Relaxed structures from a DFT study of Au on Cu's site in Cu (Fm-3m)

They can include metastable forms and reference structures, such as a clean host or a free molecule. Learned potentials proposed many of the starting structures, and made any amorphous part.

A periodic cell (AuCu215), relaxed in r2SCAN:
216
Lattice="0 10.7276 10.7276 10.7276 0 10.7276 10.7276 10.7276 0" pbc="T T T"
Au 0 0 0
Cu 1.836 1.836 0
Cu 3.589 3.589 0
Cu 5.364 5.364 0
Cu 7.139 7.139 0
Cu 8.891 8.891 0
Cu 1.836 0 1.836
Cu 0 1.836 1.836
Cu 3.589 1.796 1.796
Cu 1.796 3.589 1.796
Cu 5.368 3.578 1.791
Cu 3.578 5.368 1.791
Cu 7.149 5.36 1.791
Cu 5.36 7.149 1.791
Cu 8.931 7.138 1.796
Cu 7.138 8.931 1.796
Cu 10.728 8.891 1.836
Cu 8.891 10.728 1.836
Cu 3.589 0 3.589
Cu 1.796 1.796 3.589
Cu 5.368 1.791 3.578
Cu 0 3.589 3.589
Cu 3.581 3.581 3.581
Cu 7.152 3.576 3.576
Cu 1.791 5.368 3.578
Cu 5.364 5.364 3.578
Cu 8.937 5.36 3.578
Cu 7.147 7.147 3.581
Cu 10.728 7.139 3.589
Cu 3.576 7.152 3.576
Cu 5.36 8.937 3.578
Cu 8.931 8.931 3.589
Cu 7.139 10.728 3.589
Cu 10.728 10.728 3.584
Cu 5.364 0 5.364
Cu 3.578 1.791 5.368
Cu 7.149 1.791 5.36
Cu 1.791 3.578 5.368
Cu 5.364 3.578 5.364
Cu 8.937 3.578 5.36
Cu 0 5.364 5.364
Cu 3.578 5.364 5.364
Cu 7.15 5.364 5.364
Cu 10.728 5.364 5.364
Cu 1.791 7.149 5.36
Cu 5.364 7.15 5.364
Cu 8.937 7.149 5.368
Cu 12.518 7.149 5.368
Cu 3.578 8.937 5.36
Cu 7.149 8.937 5.368
Cu 10.728 8.938 5.365
Cu 14.306 8.937 5.368
Cu 5.364 10.728 5.364
Cu 8.938 10.728 5.365
Cu 12.517 10.728 5.365
Cu 7.149 12.518 5.368
Cu 10.728 12.517 5.365
Cu 8.937 14.306 5.368
Cu 7.139 0 7.139
Cu 5.36 1.791 7.149
Cu 8.931 1.796 7.138
Cu 7.147 3.581 7.147
Cu 10.728 3.589 7.139
Cu 1.791 5.36 7.149
Cu 5.364 5.364 7.15
Cu 8.937 5.368 7.149
Cu 12.518 5.368 7.149
Cu 0 7.139 7.139
Cu 3.581 7.147 7.147
Cu 1.796 8.931 7.138
Cu 5.368 8.937 7.149
Cu 16.087 8.937 7.149
Cu 3.589 10.728 7.139
Cu 5.368 12.518 7.149
Cu 8.937 16.087 7.149
Cu 3.576 3.576 7.152
Cu 7.152 7.152 7.152
Cu 10.728 7.152 7.152
Cu 14.303 7.152 7.152
Cu 8.94 8.94 7.152
Cu 12.515 8.94 7.152
Cu 7.152 10.728 7.152
Cu 10.728 10.728 7.151
Cu 14.303 10.728 7.152
Cu 8.94 12.515 7.152
Cu 12.515 12.515 7.152
Cu 7.152 14.303 7.152
Cu 10.728 14.303 7.152
Cu 8.891 0 8.891
Cu 7.138 1.796 8.931
Cu 10.728 1.836 8.891
Cu 5.36 3.578 8.937
Cu 8.931 3.589 8.931
Cu 3.578 5.36 8.937
Cu 7.149 5.368 8.937
Cu 10.728 5.365 8.938
Cu 14.306 5.368 8.937
Cu 1.796 7.138 8.931
Cu 5.368 7.149 8.937
Cu 16.087 7.149 8.937
Cu 8.94 7.152 8.94
Cu 12.515 7.152 8.94
Cu 0 8.891 8.891
Cu 3.589 8.931 8.931
Cu 7.152 8.94 8.94
Cu 10.728 8.94 8.94
Cu 14.303 8.94 8.94
Cu 1.836 10.728 8.891
Cu 5.365 10.728 8.938
Cu 8.94 10.728 8.94
Cu 12.515 10.728 8.94
Cu 16.09 10.728 8.938
Cu 7.152 12.515 8.94
Cu 10.728 12.515 8.94
Cu 14.303 12.515 8.94
Cu 5.368 14.306 8.937
Cu 8.94 14.303 8.94
Cu 12.515 14.303 8.94
Cu 7.149 16.087 8.937
Cu 10.728 16.09 8.938
Cu 8.891 1.836 10.728
Cu 7.139 3.589 10.728
Cu 10.728 3.584 10.728
Cu 5.364 5.364 10.728
Cu 8.938 5.365 10.728
Cu 12.517 5.365 10.728
Cu 3.589 7.139 10.728
Cu 7.152 7.152 10.728
Cu 10.728 7.151 10.728
Cu 14.303 7.152 10.728
Cu 1.836 8.891 10.728
Cu 5.365 8.938 10.728
Cu 8.94 8.94 10.728
Cu 12.515 8.94 10.728
Cu 16.09 8.938 10.728
Cu 3.584 10.728 10.728
Cu 7.151 10.728 10.728
Cu 10.728 10.728 10.728
Cu 14.304 10.728 10.728
Cu 17.872 10.728 10.728
Cu 5.365 12.517 10.728
Cu 8.94 12.515 10.728
Cu 12.515 12.515 10.728
Cu 16.09 12.517 10.728
Cu 7.152 14.303 10.728
Cu 10.728 14.304 10.728
Cu 14.303 14.303 10.728
Cu 8.938 16.09 10.728
Cu 12.517 16.09 10.728
Cu 10.728 17.872 10.728
Cu 7.149 5.368 12.518
Cu 10.728 5.365 12.517
Cu 5.368 7.149 12.518
Cu 8.94 7.152 12.515
Cu 12.515 7.152 12.515
Cu 7.152 8.94 12.515
Cu 10.728 8.94 12.515
Cu 14.303 8.94 12.515
Cu 5.365 10.728 12.517
Cu 8.94 10.728 12.515
Cu 12.515 10.728 12.515
Cu 16.09 10.728 12.517
Cu 7.152 12.515 12.515
Cu 10.728 12.515 12.515
Cu 14.303 12.515 12.515
Cu 17.866 12.524 12.524
Cu 8.94 14.303 12.515
Cu 12.515 14.303 12.515
Cu 16.087 14.306 12.518
Cu 19.659 14.317 12.524
Cu 10.728 16.09 12.517
Cu 14.306 16.087 12.518
Cu 12.524 17.866 12.524
Cu 14.317 19.659 12.524
Cu 8.937 5.368 14.306
Cu 7.152 7.152 14.303
Cu 10.728 7.152 14.303
Cu 5.368 8.937 14.306
Cu 8.94 8.94 14.303
Cu 12.515 8.94 14.303
Cu 7.152 10.728 14.303
Cu 10.728 10.728 14.304
Cu 14.303 10.728 14.303
Cu 8.94 12.515 14.303
Cu 12.515 12.515 14.303
Cu 16.087 12.518 14.306
Cu 19.659 12.524 14.317
Cu 10.728 14.303 14.303
Cu 14.303 14.303 14.303
Cu 17.875 14.308 14.308
Cu 12.518 16.087 14.306
Cu 16.091 16.091 14.305
Cu 14.308 17.875 14.308
Cu 12.524 19.659 14.317
Cu 8.937 7.149 16.087
Cu 7.149 8.937 16.087
Cu 10.728 8.938 16.09
Cu 8.938 10.728 16.09
Cu 12.517 10.728 16.09
Cu 10.728 12.517 16.09
Cu 14.306 12.518 16.087
Cu 12.518 14.306 16.087
Cu 16.091 14.305 16.091
Cu 14.305 16.091 16.091
Cu 17.878 16.091 16.091
Cu 16.091 17.878 16.091
Cu 10.728 10.728 17.872
Cu 12.524 12.524 17.866
Cu 14.308 14.308 17.875
Cu 16.091 16.091 17.878
Cu 17.875 17.875 17.875
Cu 19.659 19.659 17.866
Cu 14.317 12.524 19.659
Cu 12.524 14.317 19.659
Cu 19.659 17.866 19.659
Cu 17.866 19.659 19.659
